Relaxed structures: amorphous SiO2/HfO2 with an oxide layer of 75% Mg and 25% Al

Each slab has the added oxide between SiO2 below and HfO2 above. Learned potentials melted, quenched and relaxed it. DFT then relaxed only its middle, for up to 12 steps.

A slab (Al2Hf24Mg6O105Si24), relaxed in r2SCAN:
161
Lattice="10.5 0 0 0 10.5 0 0 0 28" pbc="T T F"
O 5.556 5.339 5.191
O 2.915 6.08 5.218
O 3.831 10.454 5.23
O 4.749 7.971 5.311
O 6.627 9.704 5.334
O 1.243 9.675 5.465
O 7.293 3.114 5.743
Si 4.431 6.442 5.696
O 9.223 9.119 5.733
O 0.517 7.113 5.85
Si 5.069 9.499 5.77
O 1.045 4.351 5.852
Si 2.395 0.167 6.028
O 1.891 1.73 6.083
Si 1.555 5.878 6.107
O 9.864 2.401 6.154
Si 6.113 4.17 6.189
Si 0.204 8.68 6.241
Si 7.862 9.688 6.411
Si 0.844 2.901 6.588
Si 8.362 2.306 6.72
O 4.822 3.277 6.662
O 8.015 0.734 6.899
O 4.457 6.346 7.31
O 5.171 9.845 7.369
O 6.718 4.893 7.528
O 2.683 10.059 7.515
O 7.599 8.615 7.626
O 1.917 5.953 7.688
O 0.293 8.938 7.848
Si 4.509 2.993 8.241
O 8.348 3.036 8.191
O 0.941 3.118 8.201
O 3.85 1.557 8.44
Si 3.371 5.82 8.373
Si 4.021 10.445 8.351
Si 7.117 3.914 8.772
O 3.652 4.265 8.791
O 5.855 3.023 9.147
Si 7.166 9.166 9.113
Si 10.317 9.562 9.28
O 6.466 0.057 9.416
O 0.27 0.675 9.383
Si 0.707 2.257 9.621
O 3.674 6.807 9.618
O 8.713 9.608 9.62
O 6.233 7.958 9.788
O 3.893 9.773 9.802
O 7.785 4.609 10.096
O 0.377 8.462 10.314
O 10.027 3.093 10.41
Si 4.963 7.256 10.503
O 2.005 2.246 10.62
O 10.215 5.776 10.609
Mg 7.607 0.806 10.777
Si 9.297 4.48 10.879
Si 10.193 7.313 11.285
O 5.36 6.015 11.439
Si 4.053 9.826 11.408
O 6.673 2.388 11.63
O 8.698 7.577 11.714
O 4.243 8.199 11.741
Mg 6.605 4.398 11.887
O 5.369 0.041 12.001
O 2.769 0.12 11.996
Si 2.682 1.757 12.034
O 8.156 0.022 12.416
O 4.191 2.281 12.364
O 8.72 4.316 12.392
O 0.741 7.33 12.512
Si 5.66 1.572 12.596
O 2.865 4.834 12.772
Mg 8.182 8.725 13.105
Hf 4.132 6.28 13.244
O 1.818 2.353 13.277
O 5.774 4.968 13.609
Si 2.051 3.902 13.834
Al 8.07 0.878 13.921
Si 1.1 8.019 13.934
O 6.376 1.442 14.035
Al 9.392 3.774 13.976
O 0.907 9.613 13.982
O 0.525 4.448 14.074
O 9.432 1.997 14.164
O 2.511 7.252 14.296
O 7.82 7.437 14.645
O 4.975 7.063 14.915
O 8.669 10.017 14.945
Hf 6.782 5.784 15.05
O 0.099 7.388 15.084
O 2.775 4.172 15.241
O 8.312 4.444 15.219
Hf 0.419 0.64 15.312
Mg 1.332 5.805 15.529
O 2.325 0.8 15.806
Hf 9.073 8.386 16.019
O 10.449 2.117 16.716
O 5.641 5.515 16.729
O 0.083 9.637 16.695
O 5.25 9.288 16.816
Mg 3.734 3.866 16.949
O 0.024 5.326 16.89
Hf 4.225 7.405 16.857
O 4.806 2.08 17.014
Mg 9.298 3.794 17.041
Hf 3.731 0.281 17.127
O 2.749 6.077 17.21
O 2.815 8.803 17.385
O 7.861 7.981 17.564
O 7.436 0.511 17.985
O 7.544 3.744 18.044
O 2.269 3.636 18.21
Hf 6.272 2.049 18.384
Hf 1.167 5.423 18.427
Hf 1.093 9.284 18.446
Hf 6.523 9.3 18.373
O 2.364 0.569 18.53
Hf 0.972 2.107 18.461
Hf 6.425 5.325 18.536
O 5.28 7.29 18.718
O 0.35 7.41 18.848
O 5.103 3.965 18.934
O 5.072 0.338 18.961
O 10.385 0.349 19.026
O 10.309 3.818 18.98
O 1.069 2.119 20.576
O 6.319 2.119 20.574
O 1.07 5.619 20.578
O 6.32 5.62 20.576
O 1.073 9.113 20.581
O 6.321 9.116 20.577
O 3.792 2.127 20.77
O 9.042 2.117 20.768
O 3.791 5.629 20.772
O 9.043 5.622 20.772
O 3.792 9.124 20.771
O 9.044 9.118 20.771
Hf 4.908 0.374 21.058
Hf 10.158 0.369 21.059
Hf 4.907 3.877 21.058
Hf 10.157 3.87 21.059
Hf 4.91 7.376 21.06
Hf 10.162 7.37 21.064
Hf 2.322 2.125 22.16
Hf 7.57 2.118 22.159
Hf 2.322 5.625 22.164
Hf 7.573 5.619 22.161
Hf 2.325 9.123 22.165
Hf 7.573 9.118 22.161
O 1.027 0.375 22.534
O 6.275 0.373 22.533
O 1.026 3.875 22.534
O 6.276 3.873 22.532
O 1.031 7.369 22.539
O 6.28 7.37 22.534
O 3.468 0.376 22.583
O 8.717 0.368 22.583
O 3.468 3.876 22.584
O 8.717 3.867 22.582
O 3.474 7.377 22.591
O 8.722 7.37 22.589

A slab (Al2Hf24Mg6O105Si24), relaxed in r2SCAN:
161
Lattice="10.5 0 0 0 10.5 0 0 0 28" pbc="T T F"
O 7.792 6.409 5.255
O 9.318 0.576 5.368
O 4.4 3.028 5.445
O 6.5 4.325 5.407
O 5.131 6.697 5.363
O 0.735 9.336 5.392
O 9.634 3.344 5.538
O 1.735 3.892 5.63
O 7.236 1.981 5.693
O 10.344 5.91 5.746
O 2.828 7.731 5.652
Si 6.416 5.857 5.829
Si 8.843 1.992 6.028
Si 5.953 2.95 6.009
O 9.013 8.357 6.008
Si 0.259 4.372 6.149
Si 9.833 9.723 6.104
Si 9.035 6.769 6.21
Si 2.049 9.017 6.25
Si 3.193 3.701 6.358
O 2.794 10.474 6.357
Si 3.943 6.858 6.465
O 3.531 5.275 6.839
O 3.059 2.506 7.48
O 6.294 5.914 7.458
O 9.304 1.963 7.597
O 5.747 2.725 7.598
Si 2.815 0.906 7.71
O 4.352 7.884 7.701
O 1.593 8.544 7.732
O 9.842 10.011 7.704
O 0.318 4.396 7.776
O 8.743 6.346 7.783
Si 10.226 0.905 8.431
O 1.346 0.961 8.4
O 3.918 0.04 8.595
Si 7.461 5.685 8.56
O 7.516 4.09 8.877
Si 4.31 8.976 8.914
Si 6.357 2.983 9.057
Si 1.055 4.829 9.177
O 1.323 6.423 9.16
Si 1.631 7.995 9.275
O 2.497 4.113 9.507
O 5.786 8.939 9.532
O 6.993 1.649 9.73
O 9.668 1.085 9.947
O 5.138 3.646 9.857
O 6.983 6.493 9.869
O 3.127 8.347 9.857
O 0.123 4.442 10.416
O 0.724 8.675 10.441
Si 3.742 4.027 10.529
Si 6.644 7.97 10.516
Si 8.298 1.609 10.716
O 7.96 8.626 11.006
O 3.87 5.508 11.209
O 8.396 3.082 11.336
O 3.7 0.053 11.467
Mg 9.66 8.137 11.538
O 3.57 2.903 11.691
O 5.495 7.688 11.724
Mg 1.827 9.822 11.705
O 8.151 0.591 11.98
Hf 9.722 4.29 12.131
Si 4.892 6.263 12.22
Si 3.406 1.399 12.28
O 9.542 6.268 12.329
O 6.14 5.287 12.536
O 1.823 1.307 12.677
O 10.341 9.771 12.94
Si 9.189 0.478 13.211
Mg 4.552 9.607 13.216
O 0.796 4.277 13.437
O 9.824 1.943 13.475
O 2.612 9.044 13.508
O 4.016 6.551 13.553
O 4.266 1.113 13.65
Si 6.615 4.504 13.866
O 8.25 4.639 13.92
Mg 1.955 5.878 13.854
O 7.989 7.932 13.945
O 6.029 3.045 13.975
Hf 1.132 2.391 14.297
Hf 9.141 6.464 14.372
O 0.5 7.191 14.354
Hf 1.061 9.126 14.598
O 8.458 10.447 14.563
Al 4.599 2.424 14.744
O 5.93 9.543 14.675
O 2.961 3.095 14.937
Si 7.478 9.18 14.852
O 5.95 5.31 15.177
Al 4.41 6.335 15.302
O 1.079 0.57 15.419
O 2.785 5.724 15.569
O 0.653 3.2 16.144
O 4.772 7.675 16.348
O 8.993 6.063 16.427
O 7.681 8.695 16.403
O 4.938 2.578 16.453
O 1.077 8.786 16.626
O 7.997 3.183 16.685
Mg 5.787 9.344 16.839
Hf 2.52 4.161 16.851
Hf 6.24 4.171 17.087
Hf 9.826 4.248 17.139
Hf 1.072 0.075 17.376
O 4.34 5.111 17.41
O 3.057 0.34 17.689
O 1.016 5.266 17.654
O 6.302 0.536 17.754
O 9.66 0.562 17.766
O 6.775 5.79 18.042
Hf 8.045 7.385 17.968
Hf 4.501 1.563 18.204
Hf 8.06 1.624 18.151
Hf 4.626 6.93 18.236
Mg 1.089 7.213 18.209
O 3.017 3.019 18.474
O 2.924 7.848 18.613
O 9.785 7.992 18.618
O 6.224 8.263 18.588
O 6.26 2.961 18.682
O 9.571 3.135 18.683
O 1.069 1.687 20.285
O 4.566 1.688 20.285
O 8.067 1.689 20.286
O 1.069 6.939 20.277
O 4.569 6.94 20.276
O 8.07 6.94 20.278
O 1.069 4.214 20.475
O 4.565 4.214 20.472
O 8.067 4.216 20.474
O 1.068 9.466 20.474
O 4.573 9.467 20.473
O 8.072 9.469 20.471
Hf 2.817 3.097 20.767
Hf 6.316 3.1 20.764
Hf 9.817 3.099 20.766
Hf 2.821 8.351 20.757
Hf 6.322 8.351 20.758
Hf 9.819 8.351 20.76
Hf 1.069 0.434 21.868
Hf 4.571 0.435 21.867
Hf 8.07 0.435 21.868
Hf 1.07 5.687 21.862
Hf 4.568 5.687 21.86
Hf 8.069 5.688 21.862
O 2.816 1.728 22.243
O 6.314 1.732 22.24
O 9.82 1.73 22.24
O 2.817 6.98 22.229
O 6.319 6.983 22.232
O 9.821 6.981 22.234
O 2.819 4.538 22.291
O 6.316 4.542 22.286
O 9.817 4.54 22.289
O 2.821 9.785 22.287
O 6.324 9.788 22.289
O 9.817 9.786 22.292

A slab (Al2Hf24Mg6O105Si24), relaxed in r2SCAN:
161
Lattice="10.5 0 0 0 10.5 0 0 0 28" pbc="T T F"
O 3.676 7.601 5.231
O 5.307 5.463 5.446
O 3.082 10.198 5.364
O 2.122 2.226 5.527
O 2.661 4.949 5.521
O 0.123 4.007 5.722
O 5.762 9.239 5.737
Si 3.829 6.07 5.828
Si 4.127 9.036 5.909
O 0.396 0.261 5.955
O 7.866 4.524 5.979
O 7.292 7.121 5.971
O 8.358 9.813 6.034
Si 1.979 0.696 6.103
O 8.884 2.026 6.08
Si 1.704 3.715 6.084
Si 6.698 5.622 6.327
Si 9.169 3.607 6.404
Si 7.172 8.71 6.403
Si 9.377 0.523 6.533
O 3.804 6.419 7.41
O 4.008 9.13 7.526
O 2.336 0.606 7.698
O 1.901 3.538 7.686
O 6.119 5.39 7.878
O 9.402 3.874 7.99
O 7.287 8.563 8.037
O 9.405 0.626 8.159
O 8.967 6.445 8.273
Si 3.455 10.267 8.522
Si 4.685 5.792 8.601
Si 9.754 5.168 8.895
O 0.86 5.498 8.947
Si 8.414 7.812 8.948
O 4.608 0.813 9.044
Si 2.103 4.294 9.073
O 3.644 4.801 9.304
O 9.592 8.646 9.562
Si 9.885 0.765 9.743
O 5.033 6.996 9.674
O 2.777 9.366 9.745
O 10.195 2.35 10.1
O 2.102 3.033 10.073
O 9.142 4.784 10.326
O 7.433 7.731 10.401
O 0.582 10.379 10.529
Si 5.126 0.711 10.567
Si 5.811 7.99 10.697
O 5.546 9.622 10.704
O 8.633 0.461 10.818
O 6.42 1.661 10.78
Si 1.679 9.099 10.923
Si 9.877 3.601 11.167
O 1.316 7.477 11.282
O 3.863 1.305 11.404
Mg 8.854 8.874 11.384
Si 2.728 2.508 11.491
Si 7.743 1.558 11.714
O 8.745 2.83 12.046
O 0.463 4.643 11.977
O 3.279 3.825 12.184
O 5.454 7.605 12.203
O 1.462 2.082 12.411
O 2.143 9.664 12.368
Si 0.842 6.307 12.46
Mg 0.397 0.457 12.68
O 9.652 9.468 12.958
O 6.227 3.219 13.092
O 7.387 0.955 13.176
Mg 4.748 4.289 13.221
O 10.042 6.889 13.162
Mg 1.704 3.805 13.567
O 1.961 5.954 13.617
Si 5.363 7.518 13.836
O 4.855 5.98 14.044
Al 2.725 9.455 14.018
Si 6.795 2.182 14.117
Al 10.036 8.333 14.201
O 10.254 1.207 14.369
O 3.971 8.288 14.419
O 6.693 7.958 14.537
O 3.028 0.579 14.672
O 1.147 9.034 14.807
O 8.088 2.895 14.921
O 3.49 3.824 14.853
O 0.305 3.647 15.034
Si 9.683 2.486 15.089
O 5.816 1.682 15.285
Hf 3.25 5.912 15.348
Mg 1.133 0.499 15.599
Hf 3.881 2.05 15.76
O 9.47 7.959 15.86
Mg 7.405 8.179 16.301
O 4.757 6.643 16.591
O 1.974 1.987 16.685
O 9.546 2.263 16.741
O 2.317 7.322 16.692
O 2.195 4.835 16.833
O 10.067 10.326 16.767
O 5.95 4.31 16.87
Hf 0.583 8.587 17.021
O 5.817 9.403 17.013
O 2.362 9.838 17.018
O 9.344 4.747 17.07
Hf 7.664 3.506 17.162
Hf 0.671 3.533 17.283
Hf 4.018 8.519 17.307
O 4.293 1.542 17.687
O 7.434 6.964 17.916
O 7.432 1.781 18.104
Hf 5.623 5.746 18.284
Hf 5.954 0.355 18.41
Hf 9.416 0.712 18.397
O 0.338 7.141 18.388
Hf 2.328 0.768 18.462
Hf 2.342 6.002 18.509
Hf 9.112 6.083 18.506
O 0.591 1.962 18.736
O 4.001 7.267 18.842
O 7.554 4.577 18.933
O 3.983 4.698 18.925
O 0.632 9.848 18.925
O 4.074 9.904 18.95
O 7.747 9.922 18.913
O 0.69 4.67 18.962
O 2.339 0.541 20.568
O 5.839 0.544 20.562
O 9.33 0.543 20.564
O 2.341 5.793 20.572
O 5.843 5.796 20.574
O 9.332 5.794 20.576
O 2.344 3.264 20.761
O 5.84 3.267 20.766
O 9.339 3.268 20.764
O 2.342 8.514 20.763
O 5.845 8.514 20.767
O 9.341 8.514 20.763
Hf 0.591 9.629 21.049
Hf 4.094 9.628 21.047
Hf 7.592 9.63 21.048
Hf 0.592 4.381 21.053
Hf 4.092 4.38 21.054
Hf 7.59 4.384 21.057
Hf 9.338 1.793 22.15
Hf 2.341 1.791 22.151
Hf 5.84 1.79 22.151
Hf 2.343 7.044 22.155
Hf 5.844 7.043 22.16
Hf 9.341 7.044 22.16
O 0.584 0.496 22.52
O 4.093 0.494 22.52
O 7.586 0.497 22.522
O 0.593 5.747 22.527
O 4.092 5.746 22.529
O 7.589 5.747 22.538
O 0.592 2.937 22.573
O 4.089 2.936 22.58
O 7.59 2.939 22.58
O 0.592 8.19 22.578
O 4.093 8.188 22.578
O 7.594 8.192 22.582

A slab (Al2Hf24Mg6O105Si24), relaxed in r2SCAN:
161
Lattice="10.5 0 0 0 10.5 0 0 0 28" pbc="T T F"
O 2.317 4.683 5.082
O 10.159 4.002 5.244
O 4.77 3.497 5.275
O 4.715 6.122 5.352
O 7.372 3.883 5.634
Si 3.841 4.795 5.674
O 1.594 2.268 5.856
Si 1.159 3.825 5.87
O 6.919 7.622 5.886
O 6.469 1.469 6.107
O 2.811 0.039 6.228
Si 6.066 3.047 6.158
Si 8.874 3.632 6.196
O 8.157 9.908 6.229
Si 5.41 7.195 6.362
O 4.389 8.449 6.43
O 8.982 2.022 6.489
O 9.612 7.793 6.643
Si 7.846 0.887 6.785
Si 8.081 8.376 6.77
Si 2.26 1.358 7.004
Si 3.17 9.232 7.121
O 3.602 4.779 7.273
O 1.856 8.238 7.288
O 1.033 4.197 7.457
O 8.996 4.578 7.518
O 5.712 3.369 7.73
O 3.384 2.216 7.817
Si 0.318 7.854 7.763
O 5.585 6.609 7.877
O 1.217 0.791 8.107
Si 4.162 3.597 8.216
O 7.567 8.204 8.329
O 7.768 0.681 8.37
Si 10.361 4.846 8.371
O 0.245 6.421 8.537
O 3.718 9.927 8.498
O 10.392 9.069 8.74
Si 6.364 7.414 9.105
Si 0.318 0.058 9.196
O 4.314 4.269 9.652
O 9.706 1.06 9.78
O 0.029 4.17 9.831
O 5.414 8.501 9.829
Si 8.035 0.905 9.931
Si 4.546 9.878 9.902
O 5.243 0.76 10.166
O 6.869 6.417 10.307
O 1.242 10.27 10.459
O 7.571 2.275 10.564
Mg 9.133 3.266 10.853
O 7.852 10.155 11.006
Si 4.183 4.623 11.2
Mg 1.476 3.977 11.277
O 3.292 6.007 11.337
O 3.58 9.667 11.275
Si 2.02 9.646 11.646
O 3.366 3.381 11.788
O 8.388 4.803 11.845
Si 7.078 5.743 11.794
Mg 4.987 1.615 11.861
O 5.583 4.875 12.043
O 1.702 8.119 12.093
O 0.249 2.906 12.323
Si 2.231 6.615 12.433
O 1.052 5.547 12.502
Si 7.882 0.187 12.566
O 9.337 0.912 12.644
O 1.507 0.242 12.884
O 6.492 0.909 12.913
Si 0.226 1.492 13.146
O 7.056 6.682 13.109
Mg 9.89 4.755 13.213
O 3.943 1.045 13.479
O 3.123 6.71 13.857
O 7.966 9.705 13.864
Mg 4.896 5.13 14.135
Mg 5.846 10.067 14.346
Al 2.715 10.431 14.305
O 4.048 9.133 14.506
O 0.318 1.759 14.702
O 4.211 3.485 14.715
O 9.027 5.2 14.797
O 1.674 8.925 14.837
Si 4.107 1.937 14.864
Si 3.012 7.959 14.962
Hf 7.814 6.606 15.053
O 2.774 1.198 15.565
O 5.421 1.217 15.572
O 6.055 5.641 15.574
O 9.351 7.97 15.621
O 6.708 8.538 15.612
Al 8.391 9.503 15.577
O 2.903 7.385 16.439
O 9.827 10.3 16.35
Hf 0.753 1.434 16.643
Hf 0.534 8.545 16.709
O 1.558 3.14 17.102
O 7.466 10.355 17.061
O 6.891 3.234 17.293
O 7.693 6.679 17.331
O 1.683 10.2 17.287
Hf 5.994 1.369 17.508
Hf 5.98 5.167 17.529
Hf 6.239 8.428 17.585
O 0.672 6.835 17.738
O 4.092 4.676 17.797
O 4.931 9.931 17.866
O 9.701 1.718 18.136
O 4.993 6.991 18.142
O 4.269 1.831 18.299
Hf 2.891 6.661 18.416
O 9.877 8.74 18.497
Hf 2.799 3.312 18.573
O 9.701 4.791 18.585
Hf 8.786 10.401 18.634
Hf 8.463 3.319 18.699
Hf 9.251 6.685 18.684
Hf 3.132 10.405 18.686
O 2.441 8.509 19.133
O 7.292 1.431 19.174
O 1.939 1.48 19.209
O 7.14 4.933 19.209
O 2.012 5.066 19.237
O 7.379 8.709 19.167
O 3.271 3.278 20.796
O 8.522 3.275 20.799
O 3.267 6.785 20.794
O 8.519 6.774 20.798
O 3.273 10.276 20.792
O 8.524 10.269 20.8
O 0.746 3.278 20.988
O 5.998 3.276 20.993
O 0.742 6.778 20.988
O 5.994 6.776 20.99
O 0.747 10.277 20.987
O 5.999 10.276 20.993
Hf 1.864 1.527 21.277
Hf 7.114 1.525 21.286
Hf 1.86 5.03 21.279
Hf 7.11 5.028 21.284
Hf 1.863 8.528 21.276
Hf 7.112 8.526 21.283
Hf 4.526 3.275 22.38
Hf 9.778 3.275 22.381
Hf 4.523 6.777 22.378
Hf 9.776 6.776 22.38
Hf 4.526 10.275 22.378
Hf 9.781 10.273 22.379
O 3.235 1.528 22.749
O 3.231 5.031 22.749
O 3.234 8.532 22.75
O 0.427 1.525 22.801
O 5.675 1.525 22.806
O 8.487 1.528 22.755
O 0.425 5.027 22.803
O 5.672 5.027 22.806
O 8.485 5.028 22.754
O 0.427 8.526 22.803
O 5.674 8.524 22.806
O 8.485 8.525 22.756

A slab (Al2Hf24Mg6O105Si24), relaxed in r2SCAN:
161
Lattice="10.5 0 0 0 10.5 0 0 0 28" pbc="T T F"
O 1.498 8.148 5.173
O 4.139 8.991 5.303
O 9.318 9.075 5.275
O 6.758 9.815 5.543
O 3.448 6.298 5.593
Si 2.994 7.885 5.776
Si 0.307 8.926 5.965
O 0.81 10.486 6.068
Si 5.265 9.789 6.229
Si 8.231 9.89 6.201
O 5.073 0.924 6.404
O 8.931 0.849 6.593
O 4.364 3.748 6.634
O 0.397 2.699 6.846
Si 3.603 5.219 6.854
Si 0.012 1.104 6.956
Si 4.455 2.186 7.241
O 2.082 4.79 7.285
O 2.952 1.601 7.439
O 2.825 8.132 7.384
O 10.45 8.149 7.383
O 5.263 8.869 7.607
O 8.076 9.159 7.634
Si 1.056 3.74 7.954
O 4.382 6.175 7.962
O 8.307 6.559 8.054
Si 4.171 7.804 8.243
Si 9.045 8.014 8.212
O 0.596 0.721 8.454
O 5.297 2.321 8.64
Si 2.056 1.378 8.772
O 6.665 4.502 8.755
O 10.365 4.466 8.761
O 1.792 2.934 9.178
Si 7.53 5.766 9.29
Si 6.425 3.064 9.483
O 7.738 2.14 9.64
O 3.808 8.012 9.807
O 9.404 8.195 9.79
O 2.856 0.54 9.86
O 6.633 6.761 10.213
Si 10.11 4.593 10.336
O 8.601 5.215 10.461
O 9.117 0.212 10.598
Si 7.669 0.959 10.809
O 6.412 10.494 10.774
Si 9.847 9.34 10.852
O 0.922 9.611 10.862
O 5.893 3.321 10.951
O 0.451 5.839 10.991
Si 2.152 0.079 11.239
O 10.36 3.287 11.255
Si 3.642 8.083 11.421
Si 6.149 6.759 11.794
O 1.746 1.456 11.995
O 2.653 6.901 11.976
O 5.134 8.007 12.049
O 3.169 9.556 11.977
O 5.195 5.485 12.073
O 7.67 1.528 12.327
Si 1.485 5.818 12.301
Mg 9.243 6.599 12.329
O 9.541 8.62 12.314
Si 1.004 2.881 12.393
Si 5.649 3.955 12.395
O 1.928 4.245 12.459
Mg 6.178 0.076 12.709
O 7.37 6.873 12.831
O 4.421 3.07 12.96
O 6.913 4.059 13.368
O 0.436 6.251 13.445
O 7.502 9.602 13.716
Mg 8.844 1.831 13.763
O 0.234 2.515 13.755
Si 9.059 9.297 13.786
O 4.794 0.662 14.05
O 9.965 0.105 14.059
Si 4.302 2.218 14.327
Mg 6.966 7.862 14.615
O 2.74 2.021 14.703
O 9.144 8.121 14.913
Hf 1.049 0.964 15.119
Al 7.263 3.917 15.063
O 5.246 8.632 15.134
Al 4.053 9.908 15.091
O 2.27 9.755 15.155
O 5.402 2.985 15.294
O 8.806 4.91 15.281
Mg 10.273 6.178 15.291
O 8.2 2.451 15.473
O 0.451 2.201 16.611
O 7.228 7.376 16.673
Hf 9.295 3.551 16.845
O 6.953 4.451 16.827
O 0.434 4.829 16.817
O 0.29 7.477 16.786
O 0.234 10.123 16.779
O 4.121 10.254 16.841
O 7.316 9.919 16.946
O 3.677 4.93 16.968
O 3.654 7.716 17.043
O 3.521 2.35 17.146
Hf 8.966 8.619 17.147
Hf 5.536 8.644 17.23
Hf 1.917 8.7 17.165
Hf 5.1 3.544 17.266
Mg 1.983 3.522 17.418
O 8.906 1.937 18.239
Hf 7.212 5.941 18.332
Hf 0.227 0.9 18.437
O 5.683 1.913 18.393
Hf 7.284 0.711 18.484
Hf 3.708 0.908 18.47
Hf 0.29 6.046 18.463
Hf 3.651 6.188 18.479
O 8.941 7.171 18.541
O 5.56 7.141 18.609
O 8.999 4.643 18.703
O 1.882 7.289 18.71
O 1.849 1.916 18.836
O 2.046 9.927 18.755
O 5.484 4.678 18.942
O 5.534 9.892 18.93
O 9.071 9.88 18.871
O 1.962 4.77 18.967
O 3.735 0.549 20.55
O 0.25 0.556 20.556
O 7.254 0.551 20.555
O 0.251 5.806 20.55
O 3.751 5.801 20.554
O 7.233 5.804 20.555
O 3.744 3.272 20.737
O 7.239 3.278 20.743
O 0.25 8.528 20.743
O 3.748 8.525 20.745
O 0.245 3.283 20.753
O 7.251 8.528 20.753
Hf 1.998 4.396 21.034
Hf 5.49 4.398 21.038
Hf 8.992 4.393 21.036
Hf 1.998 9.646 21.036
Hf 5.497 9.639 21.034
Hf 9.001 9.647 21.042
Hf 0.246 1.81 22.139
Hf 3.742 1.809 22.131
Hf 7.242 1.812 22.134
Hf 0.249 7.062 22.133
Hf 3.747 7.058 22.138
Hf 7.246 7.058 22.14
O 1.994 0.518 22.511
O 5.492 0.518 22.498
O 8.999 0.519 22.513
O 1.999 5.768 22.505
O 5.492 5.766 22.516
O 8.995 5.768 22.502
O 1.999 2.96 22.562
O 5.489 2.958 22.562
O 8.988 2.959 22.561
O 1.997 8.21 22.564
O 5.496 8.208 22.565
O 9.002 8.208 22.565

A slab (Al2Hf24Mg6O105Si24), relaxed in r2SCAN:
161
Lattice="10.5 0 0 0 10.5 0 0 0 28" pbc="T T F"
O 9.98 6.447 5.196
O 8.835 9.25 5.216
O 1.002 4.284 5.542
O 8.344 1.584 5.623
Si 9.176 7.733 5.834
O 8.813 4.104 5.937
O 4.013 0.08 5.997
O 3.7 4.014 5.959
Si 10.143 5.045 6.036
O 7.734 7.048 6.026
O 5.351 8.254 5.99
Si 8.335 0.041 6.145
O 2.123 1.965 6.062
O 6.27 3.27 6.207
Si 2.203 3.553 6.367
O 1.362 9.98 6.421
Si 7.845 2.907 6.458
O 6.756 10.362 6.484
Si 2.582 0.539 6.65
O 5.545 5.747 6.577
Si 5.262 9.753 6.613
Si 6.294 7.138 6.707
Si 5.084 4.227 6.775
O 10.095 8.07 7.131
O 9.394 0.018 7.4
Si 0.196 9.522 7.486
O 10.331 5.324 7.638
O 1.98 3.914 7.955
O 7.871 2.614 8.073
O 2.798 0.661 8.249
O 4.989 9.603 8.2
O 4.756 4.007 8.345
O 6.611 7.559 8.255
Si 0.583 4.335 8.685
O 10.26 2.956 8.858
O 0.914 9.46 8.935
Si 6.104 8.843 9.169
Si 8.807 2.398 9.349
O 4.01 6.376 9.386
Si 2.222 10.242 9.527
Si 4.837 4.999 9.61
O 7.22 9.893 9.714
O 3.053 8.904 9.988
O 9.239 0.986 10.074
O 0.631 5.103 10.08
O 6.402 5.245 10.065
O 8.003 3.171 10.524
Si 3.909 7.631 10.451
O 5.433 8.231 10.505
O 1.922 0.683 10.759
Si 8.415 10.175 10.797
O 4.179 4.216 10.855
Si 7.399 4.536 11.124
O 9.271 8.913 11.133
Mg 0.419 1.673 11.262
Si 10.368 4.938 11.528
O 8.716 5.429 11.477
O 3.512 7.097 11.914
O 0.034 3.43 11.986
O 4.971 2.079 12.132
O 7.994 0.439 12.221
Si 4.808 3.684 12.225
O 0.413 6.166 12.399
Mg 9.388 7.468 12.378
O 6.428 4.188 12.461
O 10.495 0.821 13.1
Mg 2.207 5.932 13.166
Mg 3.851 8.452 13.246
O 4.679 10.098 13.323
Si 4.555 1.156 13.418
O 3.889 4.279 13.409
Si 8.884 0.862 13.504
O 2.973 1.626 13.639
O 8.066 7.772 13.834
Al 1.447 0.885 14.102
O 8.557 2.327 14.103
O 10.447 8.478 14.197
O 2.464 7.573 14.287
O 1.381 4.531 14.467
O 5.381 1.867 14.663
Si 8.904 8.685 14.799
O 8.623 10.333 14.781
Hf 6.901 3.424 14.861
Hf 2.86 3.435 15.008
Mg 10.18 3.532 14.992
Si 1.35 8.439 15.046
O 1.867 9.997 15.079
O 8.429 4.733 15.271
O 1.246 2.063 15.372
O 5.64 4.73 15.609
O 8.911 8.233 16.375
O 1.02 7.913 16.534
O 7.024 2.409 16.627
O 3.093 4.756 16.62
O 3.436 2.212 16.695
Hf 8.613 6.102 16.741
Mg 5.178 1.01 16.793
O 9.828 2.684 16.826
O 10.412 0.029 16.931
O 6.735 6.971 16.894
O 0.039 5.5 17.029
Hf 4.968 6.013 16.984
O 3.31 7.112 17.026
Hf 1.866 0.76 17.116
O 6.732 10.259 17.15
Hf 8.589 0.872 17.213
O 3.684 10.191 17.223
Al 1.725 6.122 17.411
O 8.325 4.705 18.195
Hf 7.079 8.591 18.237
Hf 10.385 8.8 18.21
Hf 3.313 3.463 18.313
Hf 10.293 3.798 18.334
Hf 6.768 3.377 18.412
O 5.133 4.706 18.445
Hf 3.241 8.624 18.356
O 1.687 4.677 18.629
O 1.597 9.865 18.621
O 8.695 9.906 18.645
O 1.631 2.129 18.654
O 5.131 2.119 18.747
O 8.731 7.341 18.707
O 5.152 7.758 18.738
O 8.45 2.119 18.841
O 1.535 7.322 18.826
O 3.353 3.291 20.43
O 6.857 3.295 20.432
O 10.354 3.292 20.427
O 3.368 8.544 20.438
O 6.864 8.546 20.442
O 10.359 8.541 20.439
O 3.359 0.768 20.628
O 6.86 0.772 20.634
O 10.359 0.767 20.621
O 3.359 6.021 20.625
O 6.859 6.022 20.632
O 10.359 6.02 20.625
Hf 1.608 1.886 20.912
Hf 5.108 1.887 20.918
Hf 8.611 1.887 20.915
Hf 1.61 7.137 20.92
Hf 5.111 7.138 20.924
Hf 8.611 7.14 20.925
Hf 3.355 4.551 22.011
Hf 6.858 4.552 22.016
Hf 10.357 4.55 22.01
Hf 3.36 9.803 22.019
Hf 6.861 9.804 22.023
Hf 10.361 9.805 22.017
O 1.607 0.454 22.443
O 5.107 0.454 22.448
O 8.614 0.455 22.445
O 1.606 3.261 22.38
O 5.106 3.261 22.386
O 8.608 3.263 22.384
O 1.608 5.701 22.441
O 5.105 5.7 22.447
O 8.61 5.702 22.445
O 1.613 8.512 22.389
O 5.111 8.514 22.394
O 8.611 8.513 22.397
